Relaxed point defects in Mg7TeBr12 (R-3)

Each is one defect in a periodic cell, named by the atoms that it adds and removes. Nearby atoms may have rearranged, and its site needn't be the most stable one. Unless it was free, the lattice is the bulk crystal's, which may come from another functional.

One Te vacancy (Br36Mg21Te2, charge -2), relaxed in r2SCAN+rVV10:
59
Lattice="0 0 -9.5032 6.996 -12.1174 0 -6.996 -12.1174 0" pbc="T T T"
Mg 0.655 -10.338 -9.479
Mg -2.309 -7.53 -9.468
Mg 1.623 -6.356 -9.497
Br 0.481 -2.265 -8.215
Br 2.731 -18.832 -7.979
Br -3.67 -17.175 -7.993
Br 1.007 -12.444 -7.995
Br -0.522 -6.003 -7.958
Te 0.048 -16.129 -7.882
Br 3.758 -15.117 -7.877
Br -1.594 -9.597 -7.945
Br 2.05 -8.7 -7.942
Br -0.937 -19.863 -7.754
Br -2.711 -13.459 -7.806
Br 5.097 -11.526 -7.714
Br -5.415 -10.858 -7.683
Mg -0.043 -8.115 -6.393
Mg 0.54 -18.365 -6.212
Mg -2.108 -15.427 -6.203
Mg 1.837 -14.517 -6.198
Mg 5.745 -13.671 -6.225
Mg -5.242 -13.093 -6.186
Mg -0.34 -22.289 -5.893
Br 3.491 -13.012 -4.859
Br 1.214 -20.329 -4.776
Br -4.172 -15.067 -4.789
Br 0.37 -10.242 -4.795
Br -2.106 -7.51 -4.8
Br 1.523 -6.649 -4.811
Br -1.516 -17.585 -4.693
Br 2.113 -16.724 -4.705
Br -0.363 -13.988 -4.709
Br 4.179 -9.164 -4.719
Br -1.207 -3.904 -4.731
Br -3.486 -11.221 -4.649
Mg 0.345 -1.945 -3.615
Mg 5.246 -11.139 -3.323
Mg -5.741 -10.562 -3.284
Mg -1.832 -9.718 -3.308
Mg 2.117 -8.807 -3.302
Mg -0.533 -5.868 -3.295
Mg 0.049 -16.117 -3.112
Br 5.418 -13.374 -1.826
Br -5.09 -12.705 -1.797
Br 0.943 -4.371 -1.752
Br 2.718 -10.775 -1.699
Br -2.043 -15.534 -1.562
Br 1.601 -14.635 -1.559
Br -3.751 -9.116 -1.629
Te -0.043 -8.104 -1.626
Br 0.526 -18.23 -1.549
Br -1 -11.788 -1.511
Br 3.675 -7.056 -1.513
Br -2.724 -5.401 -1.526
Br -0.475 -21.97 -1.294
Mg -1.618 -17.878 -0.008
Mg 2.315 -16.705 -0.038
Mg -0.649 -13.894 -0.027
Mg -6.992 -12.116 -0.003

One Te vacancy (Br36Mg21Te2, charge -3, atomic moments summing to 0.3 μB), relaxed in r2SCAN+rVV10:
59
Lattice="0 0 -9.5032 6.996 -12.1174 0 -6.996 -12.1174 0" pbc="T T T"
Mg 0.64 -10.329 -9.455
Mg 1.637 -6.379 -9.474
Mg -2.254 -7.475 -9.423
Br 0.377 -2.331 -8.266
Br 2.695 -18.871 -8.018
Br -3.688 -17.134 -8
Br 0.993 -12.449 -8.014
Br -1.041 -19.754 -7.895
Te 0.037 -16.133 -7.895
Br 3.723 -15.175 -7.865
Br -1.575 -9.565 -7.913
Br 2.059 -8.674 -7.932
Br -0.52 -5.999 -7.905
Br -2.722 -13.491 -7.832
Br -5.341 -10.925 -7.806
Br 5.083 -11.456 -7.745
Mg -5.226 -13.23 -6.4
Mg 5.484 -13.685 -6.348
Mg -0.01 -8.082 -6.344
Mg 0.46 -18.485 -6.246
Mg -2.2 -15.498 -6.222
Mg 1.735 -14.596 -6.198
Mg -0.109 -23.144 -5.632
Br 1.076 -20.569 -4.94
Br -4.253 -15.091 -4.851
Br 3.22 -13.083 -4.91
Br 0.476 -10.179 -4.787
Br -2.055 -7.394 -4.77
Br 1.56 -6.595 -4.791
Br -1.555 -17.639 -4.714
Br 2.062 -16.839 -4.735
Br -0.471 -14.053 -4.719
Br 4.259 -9.142 -4.656
Br -3.214 -11.149 -4.596
Br -1.07 -3.663 -4.566
Mg 0.117 -1.089 -3.876
Mg -1.73 -9.637 -3.308
Mg 2.206 -8.736 -3.284
Mg -0.454 -5.747 -3.261
Mg 0.015 -16.15 -3.162
Mg -5.478 -10.547 -3.159
Mg 5.232 -11.004 -3.108
Br -5.076 -12.777 -1.763
Br 5.347 -13.308 -1.702
Br 2.727 -10.743 -1.673
Br 0.526 -18.233 -1.601
Br -2.052 -15.559 -1.573
Br 1.58 -14.668 -1.592
Br -3.717 -9.057 -1.641
Te -0.031 -8.099 -1.615
Br 1.048 -4.479 -1.612
Br -0.988 -11.783 -1.492
Br 3.694 -7.1 -1.506
Br -2.688 -5.361 -1.488
Br -0.372 -21.902 -1.243
Mg 2.261 -16.758 -0.083
Mg -0.634 -13.903 -0.052
Mg -1.631 -17.854 -0.032
Mg -6.993 -12.116 -0.003

One Mg vacancy (Br36Mg20Te3, charge -1, atomic moments summing to 0.6 μB), relaxed in r2SCAN+rVV10:
59
Lattice="0 0 -9.5032 6.996 -12.1174 0 -6.996 -12.1174 0" pbc="T T T"
Mg -0.001 -24.121 -9.456
Mg -1.62 -17.896 -9.479
Mg 0.549 -10.341 -9.357
Mg -2.212 -7.431 -9.374
Mg 1.705 -6.54 -9.322
Br 2.695 -18.913 -8.024
Br -3.721 -17.089 -7.985
Br 1.024 -12.495 -7.994
Br 4.911 -11.524 -8.008
Br -5.303 -10.724 -7.972
Br 0.455 -2.135 -8.006
Br -1.041 -19.838 -7.888
Te 0.026 -16.164 -7.874
Br -1.581 -9.556 -7.877
Br 2.084 -8.748 -7.862
Br -0.463 -5.968 -7.888
Br 3.7 -15.28 -7.812
Br -2.637 -13.476 -7.814
Mg 5.255 -13.614 -6.606
Mg -4.793 -12.774 -6.578
Mg 0.004 -8.087 -6.323
Mg 0.404 -18.559 -6.213
Mg -2.197 -15.514 -6.192
Mg 1.694 -14.635 -6.162
Te -0.049 -24.053 -4.919
Br -4.363 -14.762 -4.858
Br 3.297 -13.087 -4.873
Br 0.453 -10.195 -4.75
Br -2.062 -7.41 -4.763
Br 1.569 -6.595 -4.763
Br 1.114 -20.505 -4.749
Br -1.656 -17.623 -4.704
Br 2.015 -16.863 -4.722
Br -0.477 -14.066 -4.688
Br -3.283 -11.136 -4.657
Br -0.973 -3.612 -4.676
Br 4.247 -9.326 -4.622
Mg -1.686 -9.661 -3.284
Mg 2.221 -8.751 -3.263
Mg -0.537 -5.818 -3.298
Mg -0.013 -16.199 -3.137
Mg 4.786 -11.271 -3.067
Mg -5.343 -10.345 -3.148
Mg 0.578 -2.311 -3.015
Br 5.447 -13.478 -1.725
Br -4.988 -12.694 -1.71
Br -0.458 -22.039 -1.57
Br 0.487 -18.295 -1.596
Br -2.046 -15.554 -1.552
Br 1.625 -14.722 -1.597
Br 2.667 -10.818 -1.627
Br -3.649 -9.075 -1.618
Te 0.005 -8.079 -1.576
Br 1.003 -4.41 -1.648
Br -1 -11.786 -1.463
Br 3.671 -7.082 -1.477
Br -2.672 -5.359 -1.498
Mg 2.195 -16.865 -0.112
Mg -0.497 -13.953 -0.113

One interstitial Br atom (Br37Mg21Te3, charge +1), relaxed in r2SCAN+rVV10:
61
Lattice="0 0 -9.5032 6.996 -12.1174 0 -6.996 -12.1174 0" pbc="T T T"
Mg -2.341 -7.62 -9.463
Mg 1.472 -6.632 -9.478
Mg 0.468 -10.352 -9.378
Br 2.625 -18.884 -8.046
Br 1.085 -12.489 -8.025
Br 4.889 -11.388 -7.953
Br -5.404 -10.622 -7.961
Br 0.384 -1.996 -7.987
Br -2.585 -16.717 -7.881
Te 0.112 -16.138 -7.921
Br 3.655 -15.189 -7.852
Br -1.677 -9.671 -7.923
Br 1.971 -8.752 -7.911
Br -0.855 -6.136 -7.918
Br -0.965 -19.802 -7.844
Br -2.533 -13.279 -7.675
Br 1.939 -4.963 -7.692
Mg -0.52 -21.988 -6.476
Mg 5.296 -13.629 -6.489
Mg -4.812 -12.758 -6.504
Mg -0.124 -8.155 -6.369
Mg 0.624 -18.411 -6.172
Mg 1.761 -14.465 -6.161
Mg -2.058 -15.116 -5.828
Br -4.351 -14.829 -4.85
Br 1.017 -20.56 -4.848
Br 2.188 -16.749 -4.776
Br 3.35 -13.004 -4.846
Te 6.98 -12.111 -4.759
Br 0.389 -10.287 -4.846
Br -2.153 -7.488 -4.783
Br 1.524 -6.738 -4.758
Br -1.445 -17.485 -4.667
Br -1.014 -3.685 -4.736
Br -0.256 -13.892 -4.573
Br -3.337 -11.208 -4.648
Br 4.322 -9.326 -4.645
Mg -1.729 -9.7 -3.357
Mg 2.106 -8.899 -3.389
Mg -0.571 -5.862 -3.365
Mg 0.216 -16.135 -3.146
Mg 4.807 -11.377 -3.035
Mg -5.345 -10.618 -3.034
Mg 0.426 -2.253 -3.018
Br 0.968 -4.439 -1.756
Br 0.717 -18.34 -1.717
Br 2.664 -10.815 -1.698
Br -3.73 -9.126 -1.684
Br -0.469 -22.059 -1.573
Br -1.89 -15.579 -1.616
Br 1.744 -14.698 -1.57
Br 5.349 -13.534 -1.569
Te -0.056 -8.173 -1.65
Br -2.644 -5.451 -1.571
Br -4.97 -12.811 -1.548
Br -1.031 -11.818 -1.496
Br 3.637 -7.067 -1.394
Mg -1.394 -17.998 -0.402
Mg 2.377 -16.84 -0.182
Mg -0.441 -13.896 -0.151
Mg 6.95 -12.04 -0.024

One interstitial Br atom (Br37Mg21Te3, charge -1), loosely relaxed in r2SCAN+rVV10:
61
Lattice="0 0 -9.5032 6.996 -12.1174 0 -6.996 -12.1174 0" pbc="T T T"
Mg -0.04 -24.028 -9.479
Mg 0.534 -10.302 -9.5
Mg 1.706 -6.519 -9.397
Mg -2.27 -7.514 -9.338
Br -3.737 -17.027 -8.063
Br 1.076 -12.447 -8.119
Br 0.562 -1.916 -8.089
Br 4.922 -11.26 -8.017
Br 2.082 -8.771 -7.974
Br -0.461 -6.065 -7.952
Br 2.6 -18.966 -7.897
Te 0.022 -16.096 -7.916
Br -2.611 -13.342 -7.941
Br -5.394 -10.513 -7.939
Br -1.577 -9.606 -7.939
Br -1.13 -19.76 -7.831
Br 3.837 -15.268 -7.736
Mg -0.621 -21.983 -6.494
Mg -4.717 -12.674 -6.521
Mg 0.05 -8.16 -6.386
Mg 0.403 -18.398 -6.226
Mg -2.076 -15.276 -6.191
Mg 1.835 -14.603 -6.193
Mg 5.618 -14.395 -6.066
Br 0.629 -3.892 -5.453
Br 3.336 -12.899 -5.013
Br 0.822 -20.526 -4.823
Br -3.379 -10.757 -4.809
Br 0.393 -10.269 -4.814
Br -1.957 -7.292 -4.85
Br 1.798 -6.887 -4.844
Te -0.009 -0.06 -4.808
Br -1.68 -17.485 -4.746
Br 1.963 -16.923 -4.746
Br -3.728 -14.213 -4.651
Br -0.219 -13.975 -4.723
Br 4.303 -9.405 -4.65
Br -2.04 -3.558 -3.827
Mg -0.295 -5.586 -3.697
Mg -1.693 -9.54 -3.312
Mg 2.138 -8.9 -3.303
Mg 0.01 -16.143 -3.161
Mg 4.797 -11.45 -3.099
Mg -5.35 -10.547 -3.075
Mg 0.273 -2.248 -3.016
Br 1.034 -4.352 -1.777
Br 2.662 -10.845 -1.701
Br -3.722 -9.029 -1.683
Te -0.004 -8.012 -1.65
Br -0.474 -22.013 -1.648
Br 0.401 -18.285 -1.591
Br -2.033 -15.457 -1.61
Br 1.661 -14.753 -1.597
Br -4.993 -12.697 -1.595
Br -1.027 -11.742 -1.59
Br 3.694 -7.083 -1.507
Br 5.336 -13.389 -1.42
Br -2.769 -5.482 -1.262
Mg -0.468 -13.866 -0.18
Mg -1.722 -17.693 -0.111
Mg 2.152 -16.937 -0.061

One interstitial Br atom (Br37Mg21Te3, charge +2, atomic moments summing to 0.7 μB), relaxed in r2SCAN+rVV10:
61
Lattice="0 0 -9.5032 6.996 -12.1174 0 -6.996 -12.1174 0" pbc="T T T"
Mg -2.51 -7.569 -9.453
Mg 0.691 -10.45 -9.385
Mg 1.456 -6.475 -9.423
Br -1.582 -9.648 -8.135
Br 2.555 -18.878 -8.008
Br 1.107 -12.524 -7.987
Br 4.92 -11.387 -8.004
Br -5.357 -10.628 -8.003
Br -0.89 -6.153 -8.008
Br 0.417 -2.029 -8.025
Te 0.082 -16.124 -7.884
Br 1.965 -8.698 -7.926
Br -0.999 -19.798 -7.82
Br -2.574 -16.71 -7.808
Br 3.631 -15.224 -7.826
Br -2.503 -13.257 -7.664
Br 1.944 -5.035 -7.428
Mg 5.302 -13.6 -6.559
Mg -0.454 -22.002 -6.539
Mg -4.804 -12.779 -6.546
Mg -0.167 -8.157 -6.419
Mg 0.553 -18.402 -6.113
Mg 1.784 -14.507 -6.08
Mg -2.044 -15.082 -5.784
Br 1.026 -20.571 -4.858
Br 3.381 -12.984 -4.862
Br 0.363 -10.314 -4.918
Br -4.33 -14.795 -4.805
Te -6.982 -12.114 -4.808
Br -2.176 -7.502 -4.814
Br -0.976 -3.646 -4.796
Br 2.17 -16.773 -4.733
Br -3.341 -11.195 -4.703
Br 4.372 -9.327 -4.656
Br -1.479 -17.475 -4.615
Br -0.236 -13.883 -4.531
Br 1.406 -6.817 -4.526
Mg 2.171 -9.117 -3.482
Mg -1.737 -9.742 -3.403
Mg -0.791 -5.723 -3.37
Mg 0.188 -16.133 -3.102
Mg 4.888 -11.408 -3.065
Mg -5.341 -10.598 -3.086
Mg 0.492 -2.23 -3.048
Br 0.67 -18.345 -1.682
Br 2.723 -10.857 -1.68
Br -3.68 -9.125 -1.709
Te -0.001 -8.14 -1.729
Br 0.846 -4.439 -1.687
Br -0.438 -22.068 -1.594
Br -1.912 -15.55 -1.571
Br 5.396 -13.549 -1.603
Br -4.929 -12.79 -1.586
Br -2.727 -5.467 -1.585
Br 1.73 -14.696 -1.538
Br -0.92 -11.755 -1.538
Br 3.572 -7.026 -1.363
Mg -1.442 -18.013 -0.368
Mg 2.303 -16.834 -0.153
Mg 0.003 -24.176 -0.056
Mg -0.46 -13.873 -0.136

One interstitial Te atom (Br36Mg21Te4, charge -2), loosely relaxed in r2SCAN+rVV10:
61
Lattice="0 0 -9.5032 6.996 -12.1174 0 -6.996 -12.1174 0" pbc="T T T"
Mg 2.194 -16.908 -9.473
Mg 1.667 -6.488 -9.46
Mg -2.286 -7.541 -9.344
Br 0.339 -1.869 -8.303
Br -3.724 -17.119 -8.115
Br 1.003 -12.431 -8.089
Br 4.879 -11.149 -8.118
Br -5.423 -10.469 -8.044
Br 2.043 -8.768 -8.005
Br -0.497 -6.099 -7.959
Br 2.595 -18.956 -7.86
Te 0.004 -16.079 -7.857
Br -1.604 -9.62 -7.932
Br -1.164 -19.725 -7.818
Br 3.82 -15.308 -7.79
Br -2.761 -13.434 -7.83
Mg -0.51 -21.989 -6.62
Mg -4.961 -13.441 -6.368
Mg 0.036 -8.167 -6.389
Mg 0.38 -18.377 -6.227
Mg 1.919 -14.718 -6.151
Mg 5.635 -14.415 -6.067
Mg -1.968 -15.16 -6.01
Te 0.94 -3.717 -5.441
Br 3.416 -12.902 -5.156
Te 0.02 -24.176 -4.9
Br 0.773 -20.46 -4.839
Br -3.399 -10.593 -4.84
Br 0.345 -10.292 -4.821
Br -1.93 -7.221 -4.838
Br 1.799 -6.966 -4.829
Br -1.676 -17.437 -4.695
Br 1.973 -16.99 -4.709
Br 4.256 -9.423 -4.708
Br -0.009 -13.975 -4.629
Br -3.369 -13.946 -4.349
Br -2.071 -3.591 -3.841
Mg -0.237 -5.523 -3.684
Mg -1.754 -9.468 -3.345
Mg 2.124 -8.968 -3.314
Mg 4.815 -11.422 -3.19
Mg -5.344 -10.497 -3.15
Mg 0.059 -16.17 -3.091
Mg 0.361 -2.234 -3.086
Br 2.631 -10.924 -1.753
Br -0.499 -21.945 -1.746
Te -0.02 -8.065 -1.655
Br -5.02 -12.63 -1.637
Br -3.747 -9.012 -1.648
Br 0.924 -4.377 -1.601
Br 0.437 -18.288 -1.528
Br -2 -15.508 -1.543
Br 1.679 -14.76 -1.523
Br 5.344 -13.326 -1.549
Br -1.084 -11.792 -1.546
Br 3.686 -7.117 -1.543
Br -2.799 -5.51 -1.263
Mg -1.725 -17.758 -0.098
Mg -0.493 -13.876 -0.131
Mg -0.067 -23.905 -0.049
Mg 0.497 -10.321 -0.003

One interstitial Te atom (Br36Mg21Te4, charge -1, atomic moments summing to 0.6 μB), relaxed in r2SCAN+rVV10:
61
Lattice="0 0 -9.5032 6.996 -12.1174 0 -6.996 -12.1174 0" pbc="T T T"
Mg 0.546 -10.318 -9.437
Mg 1.67 -6.471 -9.38
Mg -2.25 -7.541 -9.315
Br 1.104 -12.477 -8.138
Br 0.614 -1.86 -8.12
Br -3.71 -17.023 -8.008
Te 0.052 -16.111 -7.973
Br -2.587 -13.324 -8.001
Br 4.958 -11.311 -8.006
Br -5.371 -10.475 -7.967
Br -1.124 -19.786 -7.856
Br 2.614 -18.942 -7.942
Br -1.57 -9.627 -7.901
Br 2.088 -8.755 -7.937
Br -0.491 -6.092 -7.896
Br 3.826 -15.231 -7.777
Mg -4.701 -12.619 -6.568
Mg -0.592 -21.969 -6.487
Mg 0.386 -18.403 -6.265
Mg -2.08 -15.335 -6.316
Mg 0.054 -8.156 -6.332
Mg 1.837 -14.618 -6.205
Mg 5.513 -14.114 -6.145
Te 0.509 -3.825 -5.252
Br 3.298 -12.839 -5.039
Te 0.017 -24.187 -4.816
Br 0.89 -20.49 -4.843
Br -1.691 -17.511 -4.787
Br 1.921 -16.932 -4.791
Br -3.737 -14.281 -4.782
Br -0.249 -13.993 -4.777
Br -3.353 -10.827 -4.793
Br 0.403 -10.302 -4.804
Br -1.973 -7.344 -4.786
Br 1.792 -6.94 -4.764
Br 4.341 -9.372 -4.634
Br 4.819 -15.695 -3.908
Mg -0.382 -5.707 -3.396
Mg -1.685 -9.575 -3.305
Mg 2.147 -8.967 -3.301
Mg -0.028 -16.154 -3.209
Mg 4.829 -11.427 -3.11
Mg -5.348 -10.49 -3.101
Mg 0.335 -2.228 -2.959
Br 1.658 -14.762 -1.663
Br 2.704 -10.866 -1.681
Br -3.707 -9.048 -1.673
Br -0.465 -21.999 -1.635
Br 0.404 -18.29 -1.638
Br -2.057 -15.463 -1.644
Br -4.959 -12.688 -1.648
Br -0.994 -11.745 -1.591
Te 0.004 -8.073 -1.619
Br 5.372 -13.4 -1.46
Br 3.677 -7.059 -1.463
Br 0.909 -4.363 -1.481
Br -2.727 -5.515 -1.296
Mg -0.466 -13.88 -0.213
Mg -1.713 -17.689 -0.13
Mg 2.166 -16.934 -0.135
Mg 0 -24.013 -0.008

Br in place of one Mg atom (Br37Mg20Te3, charge +1), loosely relaxed in r2SCAN+rVV10:
60
Lattice="0 0 -9.5032 6.996 -12.1174 0 -6.996 -12.1174 0" pbc="T T T"
Mg 0.447 -10.33 -9.259
Mg -2.184 -7.348 -9.233
Mg 1.699 -6.608 -9.209
Br -4.97 -10.888 -8.319
Br 2.632 -18.89 -8.032
Br -3.737 -17.05 -7.996
Te 0.011 -16.126 -7.991
Br 1.012 -12.495 -7.986
Br 4.981 -11.387 -8.019
Br 0.434 -2.108 -7.988
Br -1.043 -19.663 -7.947
Br 3.673 -15.158 -7.883
Br -2.584 -13.53 -7.835
Br -1.626 -9.513 -7.788
Br 2.048 -8.783 -7.756
Br -0.45 -5.945 -7.784
Mg -4.685 -12.757 -6.63
Br -0.534 -22.076 -6.475
Mg 5.298 -13.858 -6.463
Mg 0.455 -18.309 -6.304
Mg -2.202 -15.542 -6.228
Mg 1.661 -14.561 -6.222
Mg -0.018 -8.087 -6.221
Te -0.043 -24.077 -4.908
Br 0.925 -20.556 -4.928
Br -4.393 -14.769 -4.909
Br 3.335 -13.055 -4.896
Br -1.643 -17.63 -4.754
Br 2.046 -16.843 -4.775
Br -0.484 -14.053 -4.744
Br -3.346 -11.086 -4.733
Br 0.396 -10.226 -4.669
Br -2.116 -7.393 -4.722
Br 1.527 -6.608 -4.655
Br -0.969 -3.618 -4.643
Br 4.102 -9.318 -4.382
Mg -1.72 -9.658 -3.252
Mg -0.023 -16.16 -3.205
Mg -0.582 -5.89 -3.217
Mg 2.065 -8.785 -3.105
Mg 4.662 -11.34 -2.956
Mg -5.248 -10.526 -3.027
Mg 0.697 -2.525 -2.986
Br -4.879 -12.854 -1.82
Br -3.756 -8.943 -1.753
Br 0.411 -18.289 -1.688
Br -2.094 -15.483 -1.66
Br 1.604 -14.707 -1.665
Br 5.523 -13.524 -1.71
Br -0.407 -22.12 -1.591
Br 0.975 -4.502 -1.552
Br 2.608 -10.894 -1.477
Te -0.077 -8.097 -1.459
Br -1.125 -11.731 -1.416
Br 3.636 -7.153 -1.385
Br -2.666 -5.33 -1.447
Mg -1.749 -17.668 -0.176
Mg 2.134 -16.89 -0.217
Mg -0.498 -13.903 -0.194
Mg -6.799 -12.129 -0.106

Br in place of one Mg atom (Br37Mg20Te3, charge +3), loosely relaxed in r2SCAN+rVV10:
60
Lattice="0 0 -9.5032 6.996 -12.1174 0 -6.996 -12.1174 0" pbc="T T T"
Mg 0.416 -10.377 -9.274
Mg -2.117 -7.369 -9.229
Mg 1.674 -6.749 -9.167
Br -4.931 -10.927 -8.331
Br -3.773 -17.047 -8.111
Br 4.968 -11.359 -8.071
Br -0.789 -18.913 -7.971
Br 2.698 -18.831 -7.972
Te -0.085 -16.388 -7.968
Br 0.808 -12.85 -8.001
Br 0.397 -2.106 -7.992
Br -2.632 -13.682 -7.904
Br 3.565 -15.187 -7.823
Br -1.631 -9.559 -7.779
Br -0.41 -5.981 -7.76
Br 2.043 -8.942 -7.723
Mg -4.673 -12.761 -6.628
Br -0.573 -22.073 -6.543
Mg 5.308 -13.913 -6.463
Mg -2.353 -15.62 -6.172
Mg -0.017 -8.138 -6.22
Mg 0.951 -18.297 -5.953
Mg 1.784 -14.406 -6.027
Te -0.032 -23.994 -4.926
Br 0.995 -20.601 -4.899
Br -4.466 -14.788 -4.93
Br 3.417 -12.875 -4.928
Br -1.475 -17.649 -4.758
Br -0.505 -14.09 -4.827
Br -3.331 -11.106 -4.724
Br 0.368 -10.283 -4.682
Br -2.121 -7.37 -4.749
Br 1.576 -6.657 -4.697
Br 2.239 -16.626 -4.604
Br -0.995 -3.612 -4.625
Br 4.15 -9.287 -4.317
Mg -1.747 -9.595 -3.294
Mg -0.005 -16.088 -3.212
Mg 2.015 -8.858 -3.151
Mg -0.513 -5.942 -3.246
Mg -5.204 -10.481 -2.998
Mg 0.616 -2.578 -2.914
Mg 4.688 -11.258 -2.845
Br -4.932 -12.855 -1.895
Br -2.23 -15.411 -1.839
Br -3.768 -8.856 -1.76
Br 0.373 -18.204 -1.704
Br 5.495 -13.504 -1.708
Br 1.468 -14.675 -1.561
Br 1.063 -4.575 -1.595
Br -0.363 -22.084 -1.542
Br 2.537 -11.007 -1.464
Te -0.064 -8.128 -1.469
Br -1.227 -11.667 -1.43
Br -2.591 -5.294 -1.405
Br 3.662 -7.427 -1.266
Mg -2.037 -17.582 -0.56
Mg -0.779 -13.849 -0.364
Mg 2.221 -16.885 -0.269
Mg -6.781 -12.136 -0.112

Br in place of one Mg atom (Br37Mg20Te3, charge -1), loosely relaxed in r2SCAN+rVV10:
60
Lattice="0 0 -9.5032 6.996 -12.1174 0 -6.996 -12.1174 0" pbc="T T T"
Mg 0.543 -10.347 -9.327
Mg -2.252 -7.461 -9.322
Mg 1.705 -6.574 -9.247
Br 4.699 -12.006 -8.452
Br -4.947 -10.994 -8.4
Br 2.614 -19.014 -8.008
Br -3.783 -17.016 -7.965
Br 0.496 -2.202 -8.04
Br -1.127 -19.561 -7.876
Br 1.02 -12.481 -7.938
Br -0.48 -6.001 -7.856
Te 0.033 -16.15 -7.837
Br -2.543 -13.519 -7.753
Br -1.562 -9.563 -7.83
Br 2.093 -8.771 -7.806
Br 3.692 -15.467 -7.723
Mg 5.269 -13.703 -6.69
Mg -4.756 -12.773 -6.651
Br -0.505 -22.04 -6.568
Mg 0.011 -8.096 -6.271
Mg 1.675 -14.569 -6.154
Mg 0.486 -18.499 -6.123
Mg -2.16 -15.531 -6.143
Te -0.049 -23.951 -5.052
Br 3.338 -13.017 -4.965
Br -4.359 -14.756 -4.897
Br -0.925 -3.671 -4.764
Br 2.054 -16.723 -4.662
Br -3.321 -11.056 -4.742
Br 0.421 -10.217 -4.707
Br -2.05 -7.405 -4.738
Br 1.554 -6.598 -4.71
Br -1.634 -17.595 -4.637
Br -0.483 -14.014 -4.639
Br 1.336 -20.158 -4.402
Br 4.143 -9.24 -4.412
Mg -1.706 -9.677 -3.267
Mg -0.564 -5.835 -3.27
Mg -5.362 -10.298 -3.188
Mg 2.102 -8.762 -3.153
Mg 0.01 -16.131 -3.103
Mg 0.636 -2.445 -3.104
Mg 4.749 -11.299 -3.049
Br 5.493 -13.584 -1.956
Br -5.001 -12.755 -1.924
Br -0.47 -22.096 -1.564
Br -2.079 -15.458 -1.556
Br 2.582 -10.882 -1.623
Br -3.626 -9.109 -1.606
Br 0.969 -4.442 -1.625
Br 0.424 -18.209 -1.531
Br 1.631 -14.69 -1.528
Te -0.037 -8.075 -1.504
Br -2.704 -5.391 -1.467
Br -1.045 -11.782 -1.411
Br 3.648 -7.073 -1.399
Mg -1.723 -17.662 -0.051
Mg 2.192 -16.87 -0.055
Mg -0.487 -13.926 -0.06
Mg -6.963 -12.141 -0.074

Br in place of one Mg atom (Br37Mg20Te3, charge -3), loosely relaxed in r2SCAN+rVV10:
60
Lattice="0 0 -9.5032 6.996 -12.1174 0 -6.996 -12.1174 0" pbc="T T T"
Mg 2.225 -16.822 -9.446
Mg -0.549 -13.979 -9.437
Mg 0.563 -10.375 -9.396
Mg -2.339 -7.576 -9.401
Mg 1.641 -6.516 -9.371
Br -4.974 -11.18 -8.354
Br 5.036 -11.427 -8.341
Br -1.542 -19.557 -8.055
Br -3.93 -16.91 -8.095
Br 0.284 -2.321 -8.095
Br 2.673 -18.931 -7.907
Br 1.005 -12.458 -7.914
Br -1.558 -9.64 -7.856
Br 2.059 -8.77 -7.894
Br -0.535 -6.084 -7.894
Te 0.05 -16.219 -7.691
Br 3.673 -15.208 -7.749
Br -2.538 -13.534 -7.685
Mg 5.235 -13.349 -6.774
Mg -4.971 -13.054 -6.67
Br 0.268 -21.479 -6.28
Mg 0.015 -8.17 -6.322
Mg 0.244 -18.991 -6.214
Mg -2.118 -15.537 -6.053
Mg 1.639 -14.475 -6.102
Br 3.254 -12.782 -5.039
Br -4.328 -15.003 -4.949
Br -1.999 -7.534 -4.777
Br 1.587 -6.683 -4.788
Te -0.02 -0.316 -4.849
Br -3.444 -11.055 -4.651
Br 0.407 -10.263 -4.7
Br -1.067 -3.907 -4.673
Br -1.542 -17.65 -4.58
Br -0.543 -13.96 -4.564
Br 4.217 -9.333 -4.563
Br 2.233 -16.293 -4.46
Br 1.677 -19.544 -4.088
Mg 1.254 -22.036 -4.045
Mg -0.553 -5.939 -3.3
Mg 4.86 -11.432 -3.184
Mg -1.786 -9.736 -3.218
Mg 2.198 -8.786 -3.222
Mg 0.093 -16.1 -3.069
Mg 0.363 -2.38 -3.109
Br -0.295 -22.154 -1.845
Br 5.262 -13.622 -1.705
Br -4.98 -13.18 -1.704
Br 0.877 -4.517 -1.666
Br 2.673 -10.845 -1.639
Te -0.023 -8.153 -1.561
Br 3.587 -7.011 -1.564
Br -2.057 -15.453 -1.544
Br -3.621 -9.169 -1.498
Br 0.389 -18.108 -1.369
Br 1.581 -14.633 -1.363
Br -1.012 -11.843 -1.406
Br -2.76 -5.43 -1.429
Mg -6.873 -12.225 -0.215
Mg -1.823 -17.594 -0.026
